Relaxed surfaces of MoK2O4 (C2/m)

Miller indices refer to the conventional cell with roughly a = 12.2 Å, b = 6.0 Å, c = 7.5 Å, beta = 115.7°. A slab's termination, or an adsorbate's site, needn't be the most stable one. Unless it was free, the lattice is the bulk crystal's, which may come from another functional.

A (001) slab (8 K, 4 Mo and 16 O atoms), relaxed in r2SCAN+rVV10:
28
Lattice="5.9693 0 0 -2.9846 6.1316 0 0 0 27.451" pbc="T T F"
O 2.985 3.233 7.862
O 0 0.063 7.953
K 0 2.681 8.636
K 2.985 0.643 8.791
Mo 2.985 4.684 8.871
O -1.528 4.623 9.882
O 1.528 4.623 9.882
O 1.438 1.515 10.839
O 4.531 1.515 10.839
Mo 0 1.426 11.862
K 0 5.487 11.957
K 2.985 3.411 12.069
O 2.985 6.029 12.755
O 0 2.832 12.944
O 2.985 0.181 14.507
O 2.985 3.116 14.696
K 2.985 5.734 15.382
K 0 3.658 15.494
Mo 2.985 1.587 15.589
O 1.547 1.498 16.612
O 4.423 1.498 16.612
O -1.528 4.521 17.569
O 1.528 4.521 17.569
Mo 2.985 4.46 18.58
K 0 2.37 18.66
K 2.985 0.332 18.815
O 2.985 2.95 19.498
O 2.985 5.912 19.589

A (001) slab (8 K, 4 Mo and 16 O atoms), relaxed in r2SCAN+rVV10:
28
Lattice="5.9693 0 0 -2.9846 6.1316 0 0 0 28.037" pbc="T T F"
O -1.459 4.623 7.845
O 1.459 4.623 7.845
Mo 0 4.572 8.812
K 2.985 2.647 8.887
K 0 0.357 9.004
O 0 3.011 9.688
O 0 6.031 9.85
O 2.985 3.288 11.442
O 0 0.092 11.616
K 0 2.713 12.304
K 2.985 0.631 12.415
Mo 2.985 4.7 12.519
O -1.545 4.619 13.538
O 1.545 4.619 13.538
O 1.439 1.513 14.499
O 4.53 1.513 14.499
Mo 0 1.431 15.518
K 0 5.501 15.622
K 2.985 3.418 15.733
O 2.985 6.039 16.421
O 0 2.843 16.595
O 2.985 0.101 18.187
O 2.985 3.12 18.349
K 2.985 5.775 19.033
K 0 3.485 19.15
Mo 2.985 1.559 19.225
O 1.526 1.509 20.192
O 4.444 1.509 20.192

A (20-1) slab (8 K, 4 Mo and 16 O atoms), relaxed in r2SCAN+rVV10:
28
Lattice="5.9693 0 0 2.9846 7.3686 0 0 0 25.9895" pbc="T T F"
K 5.969 5.634 8.081
K 5.969 1.488 9.026
O 1.514 3.73 9.013
O 4.455 3.73 9.013
O 2.985 6.18 8.96
O 2.985 0.575 9.096
Mo 2.985 4.524 9.59
Mo 2.985 0.666 10.856
O 1.54 1.528 11.398
O 4.429 1.528 11.398
O 2.985 4.545 11.36
K 5.969 3.745 11.518
O 5.969 6.413 11.593
K 2.985 6.941 12.5
K 2.985 2.935 13.489
O 5.969 3.463 14.397
K 5.969 6.131 14.472
O 1.444 0.98 14.592
O 4.525 0.98 14.592
O 2.985 5.331 14.629
Mo 5.969 1.841 15.133
Mo 2.985 5.352 16.399
O 5.969 1.932 16.894
K 2.985 1.019 16.964
O 2.985 3.695 17.03
O 4.455 6.146 16.976
O 7.483 6.146 16.976
K 5.969 4.242 17.909

A (100) slab (8 K, 4 Mo and 16 O atoms), relaxed in r2SCAN+rVV10:
28
Lattice="5.9693 0 0 0 7.4123 0 0 0 26.4962" pbc="T T F"
K 0 3.179 7.88
O 2.985 2.518 8.461
O 1.559 4.923 9.125
O 4.41 4.923 9.125
K 2.985 0.027 9.433
Mo 2.985 3.953 9.504
O 0 1.457 9.728
O 2.985 3.586 11.244
Mo 0 0.841 11.383
K 0 4.688 11.378
O 1.443 7.255 11.627
O 4.526 7.255 11.627
O 0 2.195 12.522
K 2.985 1.722 13.21
K 2.985 5.69 13.286
O 0 5.217 13.975
O 1.443 0.157 14.869
O 4.526 0.157 14.869
K 0 2.724 15.119
Mo 0 6.572 15.113
O 2.985 3.827 15.252
O 0 5.955 16.769
Mo 2.985 3.46 16.992
K 2.985 7.385 17.063
O 1.559 2.489 17.371
O 4.41 2.489 17.371
O 2.985 4.894 18.035
K 0 4.234 18.616

A (11-1) slab (12 K, 6 Mo and 24 O atoms), relaxed in r2SCAN+rVV10:
42
Lattice="6.8194 0 0 1.4029 7.8253 0 0 0 28.5732" pbc="T T F"
K 1.848 3.642 7.895
O 3.041 1.204 8.176
O 4.113 4.849 8.409
K 5.731 0.167 8.548
O 6.141 2.754 8.746
O 6.888 5.448 9.178
Mo 5.519 4.311 9.318
Mo 2.666 1.057 9.885
O 2.669 7.82 10.125
O 2.188 2.661 10.467
O 4.127 0.521 10.755
K 2.362 5.33 10.908
O 5.034 4.164 11.016
K 6.539 1.876 11.571
K 5.949 6.331 12.413
O 0.812 4.081 12.827
K 3.439 2.905 13.003
O 1.441 7.585 13.127
O 3.538 5.599 13.455
O 2.756 0.512 14.021
Mo 2.866 7.119 14.066
Mo 7.142 3.861 14.507
O 5.849 2.643 14.552
O 6.47 5.382 15.118
O 1.748 3.396 15.446
K 5.166 0.25 15.571
O 2.376 6.9 15.747
K 4.058 4.65 16.161
K 2.066 1.279 17.003
O 4.974 6.817 17.557
K 7.646 5.65 17.665
O 4.478 2.634 17.818
O 6.417 0.494 18.106
O 7.339 3.16 18.448
Mo 5.939 2.098 18.688
Mo 4.489 6.669 19.255
O 3.12 5.532 19.395
O 2.464 0.401 19.827
K 2.874 2.988 20.025
O 5.895 6.132 20.164
O 5.564 1.951 20.397
K 1.341 7.338 20.678

A (40-1) slab (16 K, 8 Mo and 32 O atoms), relaxed in r2SCAN+rVV10:
56
Lattice="5.9693 0 0 2.9846 13.4492 0 0 0 29.0657" pbc="T T F"
K 5.969 5.365 7.889
O 2.985 4.712 7.97
K 2.985 2.145 8.357
O 5.969 2.964 8.858
Mo 2.985 5.412 9.606
O 1.552 6.423 9.779
O 4.417 6.423 9.779
O 1.465 0.736 9.926
O 4.504 0.736 9.926
Mo 5.969 1.702 10.121
K 5.969 12.047 10.834
O 2.985 4.144 10.851
K 2.985 8.547 11.145
O 2.985 11.152 11.303
O 5.969 2.457 11.716
K 5.969 5.181 11.66
O 5.969 9.671 12.076
K 2.985 1.7 12.188
Mo 2.985 11.998 12.846
O 4.524 7.338 12.988
O 7.414 7.338 12.988
O 4.422 13.025 12.951
O 7.517 13.025 12.951
Mo 5.969 8.338 13.229
K 2.985 5.192 13.85
O 5.969 4.503 14.193
O 2.985 10.868 14.23
K 5.969 1.791 14.302
O 2.985 2.629 14.836
K 5.969 11.706 14.763
O 5.969 8.994 14.873
K 2.985 8.305 15.215
Mo 5.969 5.159 15.837
O 1.547 0.472 16.115
O 4.422 0.472 16.115
O 1.445 6.159 16.078
O 4.524 6.159 16.078
Mo 2.985 1.499 16.219
K 2.985 11.797 16.878
O 5.969 3.826 16.99
O 5.969 11.04 17.35
K 5.969 8.316 17.406
O 2.985 2.345 17.763
K 2.985 4.95 17.921
K 5.969 1.451 18.231
O 2.985 9.353 18.215
Mo 5.969 11.795 18.945
O 4.504 12.761 19.14
O 7.434 12.761 19.14
O 4.417 7.074 19.287
O 7.522 7.074 19.287
Mo 2.985 8.085 19.46
O 5.969 10.533 20.208
K 2.985 11.353 20.708
O 2.985 8.785 21.096
K 5.969 8.132 21.177

A (11-2) slab (16 K, 8 Mo and 32 O atoms), relaxed in r2SCAN+rVV10 with the first 22 atoms held:
56
Lattice="6.8194 0 0 -1.2096 11.5328 0 0 0 29.106" pbc="T T F"
Mo 1.475 2.934 12.129
O 2.181 1.318 12.225
O 5.071 11.209 12.242
K 0.858 10.199 12.878
K 5.134 4.431 13.098
O 0.921 3.421 13.734
Mo 5.727 0.163 13.847
O 5.021 1.779 13.752
K 1.953 5.936 14.039
O 4.307 7.271 14.143
O 3.249 10.566 14.363
O 0.13 8.424 14.743
O 0.283 0.186 14.963
K 2.636 1.521 15.067
Mo 5.681 7.294 15.259
O 3.669 4.036 15.372
O -0.431 5.678 15.354
K 6.274 3.026 16.008
K 2.522 8.792 16.228
O 2.408 6.14 16.881
O 5.128 7.782 16.864
Mo 3.115 4.524 16.977
K -0.788 8.98 7.882
O 1.442 10.386 8.025
O 4.198 11.25 8.613
O 3.523 8.506 8.986
Mo 2.87 10.157 9.038
O 0.48 6.818 9.078
K 3.144 6.008 9.831
K 0.93 0.091 10.016
O -0.449 9.01 10.632
Mo 0.075 7.319 10.71
O 2.378 10.564 10.693
K 4.604 1.569 10.943
O 0.116 2.883 11.005
O 5.519 6.381 11.322
O 2.775 4.021 11.582
O 1.528 7.196 11.737
K 3.956 8.692 11.966
K -0.576 10.298 17.14
O 3.062 0.261 17.369
O 1.814 3.437 17.524
O 5.89 1.076 17.784
O 4.473 4.574 18.1
K -0.014 5.889 18.163
Mo 4.514 0.138 18.396
O 1.001 8.426 18.413
O 3.829 9.98 18.474
K 3.659 7.367 19.09
K 1.445 1.45 19.275
O 4.109 0.64 20.028
Mo 0.51 8.834 20.068
O -0.143 10.485 20.12
O 6.002 7.74 20.492
O 1.938 8.604 21.081
K 4.167 10.01 21.224
